Relaxed structures: Zr on GaP(110)

The contact is strained to fit the semiconductor's face, in one or more orientations, and the learned potential PET-MAD chose the terminations. DFT then relaxed each cell, with the semiconductor's middle held.

A periodic cell with two interfaces (Ga51P56Zr60), relaxed in r2SCAN:
167
Lattice="0 5.45 0 -15.4149 0 0 2.444 -2.0774 41.0281" pbc="T T T"
Ga -13.488 2.725 0
Ga -9.634 2.725 0
Ga -5.781 2.725 0
Ga -1.927 2.725 0
P -11.561 4.088 0
P -7.707 4.088 0
P -3.854 4.088 0
P 0 4.088 0
Ga -11.561 0 1.927
Ga -7.707 0 1.927
Ga -3.854 0 1.927
Ga 0 0 1.927
P -13.488 1.363 1.927
P -9.634 1.363 1.927
P -5.781 1.363 1.927
P -1.927 1.363 1.927
Ga -13.488 2.725 3.854
Ga -9.634 2.725 3.854
Ga -5.781 2.725 3.854
Ga -1.927 2.725 3.854
P -11.561 4.088 3.854
P -7.708 4.088 3.854
P -3.854 4.088 3.854
P 0 4.088 3.854
Ga -7.7 0.014 5.739
Ga -11.573 0.015 5.756
Ga -3.852 -0.002 5.811
Ga -0.03 -0.018 5.819
P -9.637 1.35 5.773
P -13.517 1.358 5.776
P -5.769 1.368 5.78
P -1.939 1.377 5.814
P -11.549 4.045 7.624
P -7.709 4.041 7.591
Ga -13.503 2.737 7.693
Ga -9.639 2.693 7.717
Ga -5.742 2.755 7.693
Ga -2.006 2.732 7.77
P -0.047 4.074 7.788
P -3.865 4.154 7.801
Ga -7.721 0.064 9.364
Ga -11.468 -0.073 9.524
P -13.464 1.227 9.512
Ga -0.167 0.136 9.629
P -5.784 1.422 9.64
P -9.621 1.393 9.696
P -2.036 1.541 9.799
Ga -3.872 -0.056 9.883
P -7.694 4.08 11.235
P -11.243 3.904 11.422
Ga -13.02 2.183 11.539
P -0.536 -0.306 11.969
Zr -6.134 0.554 11.996
Ga -8.956 2.109 12.064
Zr -1.572 2.517 12.343
Ga -3.841 4.199 12.466
Ga -12.019 0.042 12.997
Ga -6.337 3.181 13.039
Ga -14.309 3.916 13.04
Zr -9.19 -0.583 13.168
P -3.816 1.091 13.249
Zr -14.39 1.249 13.849
Zr -11.545 2.716 13.877
Zr -1.707 -0.271 14.361
Zr -8.372 2.105 14.927
Zr -5.977 -0.383 15.12
P -0.867 2.693 15.051
Zr -3.448 2.399 15.489
Zr -11.038 0.228 15.553
Zr -14.047 4.207 15.741
P -8.594 -0.665 15.791
P -5.97 2.514 15.995
P -12.995 1.832 16.172
Ga -3.492 -0.305 16.359
Zr -0.001 1.144 17.162
Zr -10.73 3.118 17.194
Zr -1.287 3.779 17.68
Zr -7.554 3.447 17.926
Zr -5.794 0.841 18.024
Zr -9.194 0.639 18.072
Zr -4.505 3.561 18.28
Zr -12.296 0.544 18.364
Zr -13.669 3.362 18.437
Zr -2.706 1.091 18.54
Zr -9.159 2.64 20.391
Zr -7.489 -0.127 20.486
Zr 0.055 2.361 20.616
Zr -1.205 -0.346 20.696
Zr -4.425 -0.111 20.843
Zr -12.018 2.423 20.84
Zr -6.084 2.61 20.774
Zr -10.668 -0.345 20.915
Zr -13.715 -0.11 20.98
Zr -2.916 2.679 20.977
Zr -6.117 0.657 23.246
Zr -9.116 1.045 23.243
Zr -7.915 3.729 23.265
Zr -13.811 3.395 23.386
Zr -4.51 3.51 23.466
Zr -1.402 3.564 23.495
Zr -12.317 0.775 23.561
Zr -2.993 0.788 23.559
Zr 0.008 0.776 23.66
Zr -10.774 3.437 23.768
Zr -6.23 2.575 25.628
Zr -7.762 0.03 25.88
Zr -10.578 0.074 26.01
Zr -13.655 -0.298 26.105
Zr -4.739 -0.119 26.063
Zr -3.002 2.566 26.21
Zr 0.042 2.57 26.201
Zr -1.661 -0.178 26.276
Zr -12.352 2.485 26.272
Zr -9.166 2.691 26.884
P -6.546 -1.345 27.808
P -11.437 -1.302 28.129
P 1.413 1.322 28.16
P -3.647 1.058 28.294
P -1.319 3.671 28.372
Zr -6.321 1.373 28.547
Zr -4.001 3.881 28.89
Zr 1.346 3.854 29.009
Zr -1.112 1.087 29.129
Zr -8.887 -0.626 29.197
Zr -11.537 1.299 29.178
P -8.82 2.023 29.393
Ga -6.444 -0.276 30.875
Zr -3.79 1.257 30.958
P 0.367 -0.301 31.082
Zr -1.596 3.589 31.077
P -10.984 -0.349 31.241
Ga -12.647 3.148 31.246
Ga -10.091 2.865 31.262
Zr -7.018 2.514 31.37
Ga -4.346 -1.488 31.672
Ga -7.127 0.438 33.228
Ga 0.504 0.695 33.208
P -1.536 1.955 33.163
Ga -11.003 0.652 33.345
P -12.943 2.046 33.329
P -9.052 2.084 33.272
P -5.192 2.088 33.264
Ga -3.36 0.352 33.446
P -7.179 -0.723 35.248
P 0.489 -0.698 35.178
Ga -1.396 3.283 35.172
Ga -12.995 3.393 35.244
Ga -9.121 3.389 35.247
P -11.042 -0.716 35.257
Ga -5.256 3.351 35.262
P -3.321 -0.81 35.383
Ga -11.044 0.648 37.174
Ga -7.19 0.648 37.174
Ga -3.337 0.648 37.174
Ga 0.517 0.648 37.174
P -12.971 2.01 37.174
P -9.117 2.01 37.174
P -5.264 2.01 37.174
P -1.41 2.01 37.174
P -11.044 -0.715 39.101
P -7.19 -0.715 39.101
P -3.337 -0.715 39.101
P 0.517 -0.715 39.101
Ga -12.971 3.373 39.101
Ga -9.117 3.373 39.101
Ga -5.264 3.373 39.101
Ga -1.41 3.373 39.101

A periodic cell with two interfaces (Ga67P71Zr85), relaxed in r2SCAN:
223
Lattice="-7.7075 5.45 0 -3.8537 -10.9 0 -1.0153 1.9013 44.1392" pbc="T T T"
Ga -5.781 -8.175 0
P -7.707 -6.813 0
P -3.854 -6.812 0
Ga -9.634 -2.725 0
Ga -5.781 -2.725 0
Ga -1.927 -2.725 0
P -7.707 -1.363 0
P -3.854 -1.363 0
Ga -5.781 2.725 0
P -7.707 4.088 0
Ga -7.707 -5.45 1.927
Ga -3.854 -5.45 1.927
P -9.634 -4.088 1.927
P -5.781 -4.088 1.927
P -1.927 -4.088 1.927
Ga -7.707 0 1.927
Ga -3.854 0 1.927
P -5.781 1.362 1.927
P -1.927 1.363 1.927
Ga -7.707 5.45 1.927
Ga -5.781 -8.175 3.854
P -7.707 -6.813 3.854
P -3.854 -6.813 3.854
Ga -9.634 -2.725 3.854
Ga -5.781 -2.725 3.854
Ga -1.927 -2.725 3.854
P -7.707 -1.363 3.854
P -3.854 -1.363 3.854
Ga -5.781 2.725 3.854
P -7.708 4.088 3.854
P -5.754 -4.144 5.727
Ga -3.868 0.059 5.745
P -1.906 1.341 5.717
Ga -7.693 -5.46 5.752
P -9.632 -4.129 5.753
Ga -7.726 0.055 5.762
P -5.814 1.427 5.832
Ga -7.717 5.41 5.794
Ga -3.813 -5.494 5.856
P -1.941 -4.045 5.857
Ga -5.839 -2.652 7.5
P -7.603 -6.958 7.565
P -3.912 -1.326 7.629
Ga -9.62 -2.796 7.689
P -7.76 -1.314 7.663
Ga -5.666 -8.439 7.788
P -3.847 -6.881 7.788
Ga -1.909 -2.599 7.777
Ga -5.873 2.899 7.753
P -7.79 4.336 7.878
Ga -7.402 -5.707 9.442
Ga -3.624 0.047 9.548
P -6.021 -3.679 9.616
Ga -1.191 0.71 9.572
P -9.566 -4.12 9.733
P -5.516 1.647 9.817
P -1.876 -3.176 10.15
Zr -6.849 -0.893 10.082
Ga -3.697 -6.41 10.169
Ga -9.185 -2.058 10.865
Ga -7.455 1.978 11.15
Ga -5.92 -7.133 11.274
Ga -4.434 -4.095 11.31
P -4.674 -1.356 11.251
Zr -7.431 -4.297 11.716
Zr -11.28 -3.705 11.721
Zr -5.046 3.628 11.723
Zr -2.163 -1.142 11.89
Zr -9.49 0.415 12.025
P -7.449 4.765 12.608
Zr -5.265 0.832 12.695
Zr -6.34 -8.422 13.605
Zr -4.618 -5.769 13.597
Zr -8.799 -2.286 13.591
Zr -5.356 -2.173 13.58
Zr -9.318 -5.309 13.957
Zr -7.613 2.575 13.959
P -7.337 -0.252 14.095
P -3.232 -0.006 14.144
P -3.593 -8.453 14.245
Ga -2.793 -3.366 14.192
P -6.895 -4.128 14.412
P -4.96 3.011 14.468
Zr -0.828 0.131 15.134
Zr -9.47 -0.164 15.801
Zr -7.2 -6.083 16.191
Zr -4.626 -4.201 16.198
Zr -7.066 -2.175 16.328
Zr -4.004 -1.27 16.346
Zr -6.39 0.865 16.272
Zr -4.68 -7.554 16.414
Zr -9.706 -3.774 16.373
Zr -3.439 1.744 16.381
Zr -9.037 2.752 16.682
Zr -6.259 4.006 16.664
Zr -11.661 -4.045 18.669
Zr -3.575 -6.022 18.81
Zr -2.806 0.123 18.839
Zr -8.324 0.653 18.762
Zr -6.232 -4.296 18.879
Zr -5.798 -1.046 18.929
Zr -6.49 -7.454 19.012
Zr -3.324 -3.023 18.97
Zr -8.879 -2.408 18.956
Zr -5.399 2.081 18.95
Zr -9.01 -5.529 19.126
Zr -7.97 3.804 19.318
Zr -3.905 -1.198 21.438
Zr -9.492 -0.733 21.426
Zr -6.556 0.73 21.407
Zr -4.535 -7.549 21.505
Zr -6.951 -2.592 21.46
Zr -1.062 0.247 21.549
Zr -4.405 -4.386 21.597
Zr -3.652 1.891 21.565
Zr -9.205 2.427 21.553
Zr -7.221 -5.709 21.7
Zr -9.798 -3.957 21.665
Zr -6.089 3.821 21.804
Zr -5.805 -1.103 23.841
Zr -8.441 0.659 23.819
Zr -6.415 -7.462 24.13
Zr -3.596 -5.999 24.157
Zr -3.447 -2.924 24.179
Zr -8.8 -2.461 24.168
Zr -2.863 0.169 24.161
Zr -5.375 2.1 24.228
Zr -11.655 -3.796 24.267
Zr -7.928 3.937 24.278
Zr -6.216 -4.389 24.405
Zr -9.023 -5.722 24.593
Zr -6.786 0.562 26.236
Zr -9.129 2.387 26.307
Zr -6.965 -2.524 26.553
Zr -4.204 -0.984 26.586
Zr -9.497 -0.629 26.712
Zr -4.415 -7.275 26.803
Zr -3.335 1.967 26.792
Zr -9.64 -3.955 26.908
Zr -1.03 0.005 26.962
Zr -7.091 -5.923 27.114
Zr -4.378 -4.105 27.514
Zr -6.205 3.53 27.622
P -5.465 1.003 28.358
Ga -2.617 -1.925 28.561
Ga -5.01 -8.903 28.941
P -10.746 -5.069 28.902
Zr -8.374 1.125 28.917
P -6.944 -3.982 28.969
Zr -5.992 -1.475 29.052
P -3.796 3.181 29.139
P -10.692 -0.143 29.231
Zr -9.544 -2.469 29.73
Zr -3.377 0.524 29.876
Zr -5.364 -6.164 30.056
Zr -8.663 -5.676 30.255
Zr -8.317 4.281 30.371
Zr -5.961 2.148 30.736
Zr -3.324 -3.17 30.83
Ga -7.682 -0.69 31.005
Ga -4.514 -8.38 31.409
P -8.502 1.766 31.542
Ga -5.165 -1.049 31.557
Zr -6.68 -3.336 31.737
P -9.151 -3.95 32.142
Ga -6.981 -6.936 32.212
Zr -10.142 -0.578 32.162
P -4.663 -4.802 32.402
Ga -2.653 -0.827 32.486
P -4.43 0.992 32.478
Ga -6.341 4.537 32.505
P -8.392 5.946 32.661
Zr -6.874 0.345 33.454
Ga -9.022 1.739 34.337
P -6.858 -2.13 34.438
P -10.689 -1.969 34.435
P -6.768 3.162 34.433
P -6.679 -7.605 34.49
Ga -4.91 -3.497 34.453
Ga -8.855 -3.395 34.474
P -2.982 -2.103 34.463
Ga -4.745 -8.989 34.594
Ga -4.714 1.994 34.692
P -8.753 -4.926 36.314
Ga -6.773 -6.21 36.395
P -4.861 -4.847 36.406
Ga -10.663 -0.795 36.44
P -8.717 0.554 36.437
Ga -6.784 4.537 36.397
Ga -6.821 -0.864 36.489
Ga -2.9 -0.837 36.451
P -4.858 0.483 36.47
P -8.678 5.954 36.464
P -6.787 -7.614 38.318
Ga -8.755 -3.589 38.312
P -10.654 -2.178 38.349
Ga -4.862 -8.996 38.369
Ga -4.863 -3.542 38.363
P -6.815 -2.222 38.375
P -2.928 -2.196 38.366
Ga -8.702 1.901 38.375
Ga -4.854 1.908 38.377
P -6.78 3.254 38.363
Ga -6.796 -6.274 40.286
P -8.723 -4.911 40.286
P -4.869 -4.911 40.286
Ga -10.65 -0.824 40.286
Ga -6.796 -0.824 40.286
Ga -2.942 -0.824 40.286
P -8.723 0.539 40.286
P -4.869 0.539 40.286
Ga -6.796 4.626 40.286
P -8.723 5.989 40.286
Ga -4.869 -8.999 42.212
P -6.796 -7.636 42.212
Ga -8.723 -3.549 42.212
Ga -4.869 -3.549 42.212
P -10.65 -2.186 42.212
P -6.796 -2.186 42.212
P -2.942 -2.186 42.212
Ga -8.723 1.901 42.212
Ga -4.869 1.901 42.212
P -6.796 3.264 42.212

A periodic cell with two interfaces (Ga74P77Zr86), relaxed in r2SCAN:
237
Lattice="0 5.45 0 -19.2687 0 0 -1.6826 -2.6949 47.3203" pbc="T T T"
Ga -17.342 2.725 0
Ga -13.488 2.725 0
Ga -9.634 2.725 0
Ga -5.781 2.725 0
Ga -1.927 2.725 0
P -15.415 4.088 0
P -11.561 4.088 0
P -7.708 4.088 0
P -3.854 4.088 0
P 0 4.088 0
Ga -19.269 0 1.927
Ga -15.415 0 1.927
Ga -11.561 0 1.927
Ga -7.708 0 1.927
Ga -3.854 0 1.927
P -17.342 1.363 1.927
P -13.488 1.363 1.927
P -9.634 1.363 1.927
P -5.781 1.363 1.927
P -1.927 1.363 1.927
Ga -17.342 2.725 3.854
Ga -13.488 2.725 3.854
Ga -9.634 2.725 3.854
Ga -5.781 2.725 3.854
Ga -1.927 2.725 3.854
P -19.269 4.088 3.854
P -15.415 4.088 3.854
P -11.561 4.088 3.854
P -7.708 4.088 3.854
P -3.854 4.088 3.854
Ga -3.855 0.017 5.74
Ga -19.27 -0.002 5.771
Ga -15.428 0.017 5.766
Ga -11.56 0.005 5.787
Ga -7.713 -0.024 5.808
P -5.799 1.349 5.782
P -17.354 1.383 5.795
P -13.491 1.369 5.786
P -9.629 1.365 5.8
P -1.917 1.352 5.784
P -3.84 3.974 7.551
Ga -13.506 2.746 7.709
Ga -9.622 2.72 7.745
Ga -5.795 2.683 7.733
Ga -17.369 2.771 7.728
P -19.303 4.119 7.707
P -15.428 4.122 7.69
P -11.562 4.078 7.716
Ga -1.902 2.672 7.751
P -7.697 4.083 7.776
Ga -3.784 -0.13 9.377
Ga -11.562 0.021 9.606
Ga -19.349 0.06 9.623
Ga -15.488 0.085 9.58
P -5.723 1.26 9.623
P -13.492 1.387 9.648
P -9.623 1.336 9.671
P -17.415 1.431 9.657
Ga -7.708 -0.07 9.783
P -2.005 1.457 9.779
Ga -4.16 1.71 11.334
P -15.492 4.153 11.447
Ga -13.575 2.851 11.495
P -19.286 4.174 11.514
P -3.823 4.244 11.488
P -11.524 4.19 11.623
Ga -9.774 2.51 11.702
Ga -17.401 2.755 11.658
P -7.885 3.995 11.701
Zr -1.953 2.759 12.562
Zr -5.765 3.395 13.052
Ga -0.575 0.213 13.227
Ga -10.626 0.398 13.449
P -13.895 1.747 13.603
Zr -3.577 0.17 13.694
Zr -15.432 -0.225 13.801
Ga -17.665 1.64 13.889
Ga -8.21 -0.717 13.964
Zr -11.697 3.045 13.987
P -5.966 1.126 14.105
Ga -1.462 4.033 15.012
Zr -12.837 0.396 15.627
Zr -17.924 -0.504 15.744
Zr -1.113 1.368 15.706
Zr -7.822 2.208 15.651
Zr -4.002 2.596 15.707
Zr -15.359 2.594 15.758
Zr -9.919 -0.638 16.047
Zr -6.08 -0.542 15.995
P -3.34 -0.156 16.395
P -10.541 2.037 16.395
P -15.36 -0.302 16.514
Ga -12.624 3.267 16.538
P -18 2.373 16.652
Zr -1.108 3.905 17.806
Zr -5.984 1.452 18.399
Zr -9.114 1.313 18.543
Zr -2.74 1.322 18.538
Zr -7.618 4.08 18.53
Zr -15.803 1.31 18.551
Zr -12.417 1.278 18.566
Zr -17.126 4.008 18.584
Zr -4.409 4.059 18.612
Zr -18.967 1.057 18.698
Zr -10.9 3.929 18.746
Zr -14.1 4.022 18.68
Zr -18.909 3.154 21.004
Zr -2.696 3.167 21.039
Zr -10.827 0.538 21.111
Zr -7.585 0.457 21.116
Zr -4.444 0.541 21.101
Zr -9.161 3.187 21.136
Zr -14.089 0.428 21.157
Zr -1.252 0.362 21.245
Zr -6.015 3.164 21.153
Zr -17.252 0.447 21.25
Zr -15.651 3.137 21.27
Zr -12.521 3.172 21.283
Zr -9.265 1.332 23.713
Zr -6.021 1.317 23.747
Zr -10.757 4.059 23.668
Zr -7.562 4.052 23.732
Zr -4.318 4.052 23.745
Zr -12.5 1.217 23.759
Zr -18.822 1.288 23.817
Zr -2.831 1.35 23.767
Zr -17.269 3.972 23.766
Zr -1.189 3.974 23.751
Zr -15.599 1.324 23.873
Zr -14.157 -1.359 23.971
Zr -12.319 3.086 26.181
Zr -10.978 0.443 26.279
Zr -1.283 0.385 26.347
Zr -7.75 0.51 26.316
Zr -18.789 3.236 26.316
Zr -9.166 3.225 26.27
Zr -5.933 3.332 26.347
Zr -17.048 0.222 26.428
Zr -4.371 0.413 26.384
Zr -2.772 3.123 26.529
Zr -15.41 2.762 26.654
Zr -14.044 -0.087 27.075
Zr -18.906 1.372 28.61
Zr -6.081 1.429 28.697
Zr -10.959 -1.203 28.791
Zr -7.669 -1.33 28.872
Zr -9.649 1.504 28.864
Zr -2.806 1.332 29.042
Zr -12.939 1.773 29.011
Zr -1.1 -1.387 29.121
Zr -16.972 3.775 29.08
Zr -4.335 -1.372 29.199
Zr -15.955 1.019 29.629
Zr -13.956 -1.168 30.286
P -18.376 -0.129 30.641
P -11.576 0.379 30.842
P -6.208 -0.105 30.874
P -8.873 2.829 31.035
Ga -2.528 2.834 31.401
Zr -8.889 0.09 31.458
Zr -18.757 2.599 31.55
Zr -6.221 2.634 31.456
Zr -11.397 3.187 31.705
Ga -15.93 2.695 31.798
Zr -1.325 -0.048 32.077
Zr -13.581 1.161 32.451
Zr -16.699 -0.146 32.664
Ga -13.981 -1.441 33.169
Ga -3.665 -1.102 33.362
Zr -6.252 0.152 33.503
P -18.909 -1.304 33.736
Zr -8.818 2.723 33.709
Zr -3.354 1.626 33.891
P -8.755 -0.133 33.991
Ga -5.909 2.978 34.137
Ga -19.143 1.576 34.169
Ga -11.791 2.742 34.336
Ga -15.352 2.098 34.384
Zr -11.208 -0.03 35.008
Zr -1.573 -1.087 35.524
P -13.275 1.387 35.608
Zr -17.115 -1.165 35.692
P -5.277 1.363 35.739
P -17.207 1.475 35.667
P -1.643 1.538 35.804
P -9.443 1.61 36.029
Ga -7.482 0.305 36.102
P -3.519 -1.268 37.539
P -11.392 -1.135 37.503
P -19.043 -1.29 37.612
P -15.252 -1.311 37.56
Ga -13.258 2.827 37.559
Ga -5.44 2.799 37.665
P -7.431 -1.313 37.773
Ga -17.127 2.651 37.893
Ga -1.693 2.709 37.897
Ga -9.505 2.98 37.867
Ga -15.139 -0.016 39.544
Ga -3.617 -0.023 39.541
Ga -11.357 0.084 39.531
P -13.278 1.447 39.531
Ga -19.031 -0.015 39.604
P -5.5 1.417 39.599
Ga -7.45 0.094 39.654
P -17.099 1.299 39.712
P -1.68 1.322 39.709
P -9.411 1.437 39.653
P -19.025 -1.357 41.54
P -15.157 -1.326 41.523
P -11.337 -1.296 41.495
P -7.463 -1.321 41.549
P -3.613 -1.323 41.527
Ga -13.24 2.748 41.515
Ga -5.53 2.76 41.539
Ga -17.081 2.768 41.568
Ga -9.413 2.785 41.564
Ga -1.698 2.762 41.572
Ga -19.024 0.03 43.467
Ga -15.171 0.03 43.467
Ga -11.317 0.03 43.467
Ga -7.463 0.03 43.467
Ga -3.61 0.03 43.467
P -17.098 1.393 43.467
P -13.244 1.393 43.467
P -9.39 1.393 43.467
P -5.536 1.393 43.467
P -1.683 1.393 43.467
P -19.024 -1.332 45.393
P -15.171 -1.332 45.393
P -11.317 -1.332 45.393
P -7.463 -1.332 45.393
P -3.61 -1.332 45.393
Ga -17.098 2.755 45.393
Ga -13.244 2.755 45.393
Ga -9.39 2.755 45.393
Ga -5.536 2.755 45.393
Ga -1.683 2.755 45.393
